Relaxed surfaces of Y8AsAlSi2O20 (P1)

Miller indices refer to the conventional cell with roughly a = 8.1 Å, b = 8.1 Å, c = 10.4 Å, alpha = 118.8°, beta = 118.8°, gamma = 49.8°. A slab's termination, or an adsorbate's site, needn't be the most stable one. Unless it was free, the lattice is the bulk crystal's, which may come from another functional.

A (11-2) slab (3 Al, 3 As, 60 O, 6 Si and 24 Y atoms), relaxed in r2SCAN with the first 42 atoms held:
96
Lattice="6.781 0 0 -0.0127 12.6747 0 0 0 30.167" pbc="T T F"
Y 4.941 2.509 11.855
O 3.342 7.371 11.968
O 6.685 1.095 12.069
O 4.28 4.802 12.233
O 5.577 11.046 12.304
O 0.884 6.074 12.798
O 2.287 12.458 12.756
O 3.192 9.79 13.04
O 6.648 3.575 13.06
Y 1.571 2.054 13.214
Y 1.537 8.173 13.293
O 6.031 8.674 13.71
O 3.903 2.32 13.755
Si 0.497 4.871 13.816
As 2.663 11.203 13.779
O 1.827 4.226 14.544
Y 4.129 4.548 14.495
Y 5.865 10.859 14.485
O 1.317 10.64 14.637
O 6.23 5.378 14.948
O 3.773 11.692 14.941
O 3.753 6.628 15.135
O 6.158 0.312 15.247
O 1.809 1.371 15.525
O 1.23 7.873 15.529
Y 4.103 1.234 15.633
Y 5.761 7.556 15.552
Si 0.486 0.804 16.342
O 3.91 3.335 16.396
Al 2.603 7.129 16.355
O 5.949 9.7 16.378
Y 1.64 3.712 16.86
Y 1.491 9.961 16.962
O 6.686 2.148 17.075
O 3.235 8.547 17.176
O 0.83 12.254 17.34
O 2.14 5.823 17.411
O 4.228 0.851 17.905
O 5.631 7.235 17.863
O 6.535 4.568 18.147
O 3.198 11.027 18.167
Y 4.903 9.506 18.32
O 6.187 2.513 7.513
O 5.109 5.167 7.671
O 3.669 8.865 7.726
O 4.738 11.42 7.818
Y 4.914 0.781 8.373
As 5.873 3.886 8.42
Y 5.067 7.337 8.369
O 2.862 1.367 8.581
Si 4.077 10.172 8.594
O 0.359 7.662 8.65
O 0.493 4.396 9.244
Y 2.536 3.363 9.406
Y 0.743 9.717 9.443
O 2.807 10.677 9.515
O 4.811 3.257 9.615
O 5.23 9.49 9.597
O 0.362 11.894 9.98
O 2.838 5.556 10.105
Y 2.378 0.116 10.393
O 4.637 0.441 10.507
Y 0.778 6.465 10.486
O 5.268 6.594 10.484
O 2.542 2.304 11.203
Si 3.916 6.021 11.262
O 0.629 8.576 11.254
Al 6.034 12.349 11.275
Y 5.052 8.938 11.833
Y 4.844 2.967 18.453
O 2.508 3.379 18.827
As 5.997 5.98 18.894
O 0.52 9.742 18.852
Si 3.803 12.331 18.92
O 5.142 11.661 19.603
O 4.63 5.333 19.654
Y 2.382 5.607 19.679
Y 0.645 12.041 19.704
O 2.756 0.151 20.034
O 0.311 6.47 20.064
O 5.19 8.716 20.414
O 4.543 2.557 20.543
O 0.325 1.348 20.595
O 2.706 7.682 20.566
Y 0.682 8.765 20.743
Y 2.318 2.352 20.756
O 2.631 4.398 21.459
Si 4.022 8.147 21.476
O 0.283 10.738 21.459
Al 5.753 1.829 21.671
Y 4.961 11.16 21.859
Y 4.722 4.723 21.969
O 4.666 6.889 22.246
O 3.596 9.474 22.297
O 4.981 0.459 22.399
O 6.127 3.299 22.531

A (100) slab (2 Al, 2 As, 40 O, 4 Si and 16 Y atoms), relaxed in r2SCAN with the first 24 atoms held:
64
Lattice="8.0726 0 0 3.0094 9.1459 0 0 0 26.1354" pbc="T T F"
O 10.09 7.255 10.77
Y 8.324 8.364 11.38
As 2 0.647 11.472
O 7.876 3.978 11.512
Y 3.823 6.424 11.663
Y 4.132 3.096 11.849
O 5.871 1.632 11.97
O 5.455 4.885 12.204
O 4.955 8.36 12.345
O 2.221 1.946 12.514
Si 7.041 4.916 12.541
O 7.67 6.416 12.511
Al 6.289 1.139 13.613
O 8.632 8.66 13.594
O 3.044 4.19 13.66
O 8 1.219 13.936
O 3.301 6.814 13.853
O 7.353 4.448 14.091
Y 1.158 3.024 14.425
Y 4.315 8.741 14.518
O 5.353 2.118 14.72
Si 3.202 5.431 14.717
Y 8.025 6.832 14.735
O 6.226 7.97 15.345
O 0.377 0.871 7.687
O 2.923 2.638 7.712
Al 1.236 2.306 7.869
O 5.803 5.618 8.029
O 6.221 8.357 8.004
O 2.351 6.094 8.253
Y 4.216 0.998 8.521
Y 3.966 4.612 8.533
O 8.471 3.469 8.805
Si 6.077 6.983 8.843
Y 2.85 8.207 8.807
O 6.092 0.308 9.392
O 4.996 2.932 9.652
Y 9.052 5.364 9.801
O 7.383 6.87 9.839
O 4.687 7.136 9.773
Y 7.028 2.305 10.087
O 0.664 0.774 10.506
O 3.479 0.686 10.654
O 3.034 4.609 10.651
O 9.795 5.473 15.497
O 2.184 1.486 15.629
Y 6.276 3.729 15.868
O 4.214 5.041 16.001
Y 4.24 0.815 16.152
O 8.919 8.439 16.468
O 8.263 3.181 16.596
O 3.57 8.043 16.583
O 7.134 5.777 16.712
O 4.839 2.841 17.336
Y 5.543 7.145 17.368
Y 9.003 5.149 17.502
As 10.226 8.304 17.536
Y 1.432 1.605 17.67
Si 4.028 4.201 17.654
O 2.965 0.088 17.914
O 2.521 3.719 18.034
O 7.601 0.575 18.339
O 4.714 5.365 18.479
O 9.923 6.945 18.458

A (01-1) slab (2 Al, 2 As, 40 O, 4 Si and 16 Y atoms), relaxed in r2SCAN with the first 24 atoms held:
64
Lattice="8.0333 0 0 0.2123 9.6259 0 0 0 26.3681" pbc="T T F"
O 6.328 6.207 11.042
Y 5.55 4.111 11.319
Y 1.458 8.791 11.387
O 3.622 5.255 11.604
As 4.357 1.144 11.998
O 2.735 0.881 12.245
O 0.614 3.495 12.165
Y 4.583 7.198 12.181
O 5.452 9.372 12.293
O 5.026 2.432 12.844
Y 1.716 5.29 12.829
O 2.6 7.467 13.042
O 0.533 9.33 13.326
Y 1.112 1.849 13.618
O 5.981 4.801 13.555
O 5.793 7.379 14.112
O 0.176 6.275 14.193
O 2.339 3.667 14.34
Y 6.575 9.509 14.292
Si 6.63 6.015 14.441
O 7.36 1.907 14.854
Y 1.701 7.988 14.951
Y 5.55 3.113 15.125
O 4.735 1.031 15.245
O 5.662 2.078 7.773
Y 6.36 4.121 8.113
O 3.275 7.098 8.096
O 2.558 0.17 8.622
Y 3.582 2.066 8.602
O 7.614 5.847 8.69
O 5.226 8.963 8.742
Si 3.695 8.463 8.86
O 4.547 4.295 9.136
Y 6.604 0.621 9.3
O 1.912 3.362 9.428
Y 2.739 5.557 9.512
O 7.047 3.237 9.9
O 7.729 8.274 10.016
Si 7.602 6.65 10.087
O 4.746 1.667 10.44
Al 0.616 2.827 10.519
O 3.416 7.997 10.46
O 0.356 1.102 10.695
O 0.986 6.289 10.907
O 1.853 0.817 15.481
O 2.48 5.918 15.8
Si 2.375 4.294 15.85
O 6.272 5.55 15.983
O 7.815 8.818 16.129
Al 3.411 0.496 16.306
O 3.455 8.364 16.326
O 3.864 3.943 16.491
O 1.15 3.783 16.832
Y 0.346 1.572 16.878
Y 4.399 6.524 16.967
O 6.501 2.861 17.35
O 3.273 1.426 17.794
Y 7.328 4.962 17.763
O 5.807 8.04 17.845
As 7.438 8.366 17.768
O 0.258 6.947 18.113
Y 4.59 2.988 18.308
O 7.74 0.141 18.542
O 5.314 5.083 18.575

A (11-1) slab (2 Al, 2 As, 40 O, 4 Si and 16 Y atoms), relaxed in r2SCAN with the first 30 atoms held:
64
Lattice="6.781 0 0 3.3311 9.0337 0 0 0 30.0542" pbc="T T F"
O 5.961 5.494 12.196
O 8.024 3.507 12.529
Y 8.284 6.039 12.53
Y 5.774 3.258 12.727
Si 0.509 0.062 12.812
O 3.766 2.257 12.908
O 3.21 7.6 12.922
O 6.243 1.12 13.46
O 3.247 4.994 13.506
Y 4.142 0.18 13.555
Al 2.616 3.36 13.63
O 5.171 8.975 13.778
Y 4.915 6.432 13.908
O 7.246 6.957 14.204
O 5.643 4.3 14.815
O 2.152 2.88 15.24
O 3.922 0.253 15.809
Y 1.652 0.827 15.979
O 5.153 7.174 16.201
As 6.019 3.843 16.368
Y 7.447 7.122 16.368
O 6.548 2.26 16.557
O 2.721 6.144 16.57
O 7.129 4.902 17.049
O 3.249 8.691 17.04
Y 2.44 3.959 17.145
Si 3.83 7.169 17.195
O 4.673 3.863 17.393
Y 4.893 1.069 17.68
O 2.607 1.717 17.74
O 8.822 5.651 7.407
O 7.246 1.621 8.748
As 2.602 5.217 8.861
Y 5.097 2.052 9.005
O 3.337 3.664 9.034
O 8.577 8.799 9.176
Y 3.993 8.605 9.333
O 6.079 7.642 9.353
O 3.786 6.268 9.535
O 3.305 1.11 9.998
O 8.155 5.09 10.091
Y 5.873 5.517 10.131
Si 7.202 8.601 10.051
Y 1.591 2.591 10.463
O 5.957 3.299 10.468
O 0.859 0.511 11.276
O 7.531 8.021 11.513
O 7.404 8.112 18.313
O 4.058 6.742 18.716
O 6.575 1.192 19.19
O 2.39 4.09 19.318
O 6.408 6.119 19.826
Si 6.887 7.677 19.803
Y 2.012 1.832 19.902
Y 4.656 4.671 19.928
O 4.267 2.285 20.263
O 5.742 8.703 20.281
Al 5.961 1.945 20.7
Y 3.581 8.006 20.655
O 6.666 3.583 20.812
O 8.193 7.573 20.763
Y 8.167 5.233 20.854
O 3.502 5.798 21.311
O 6.98 0.892 21.659
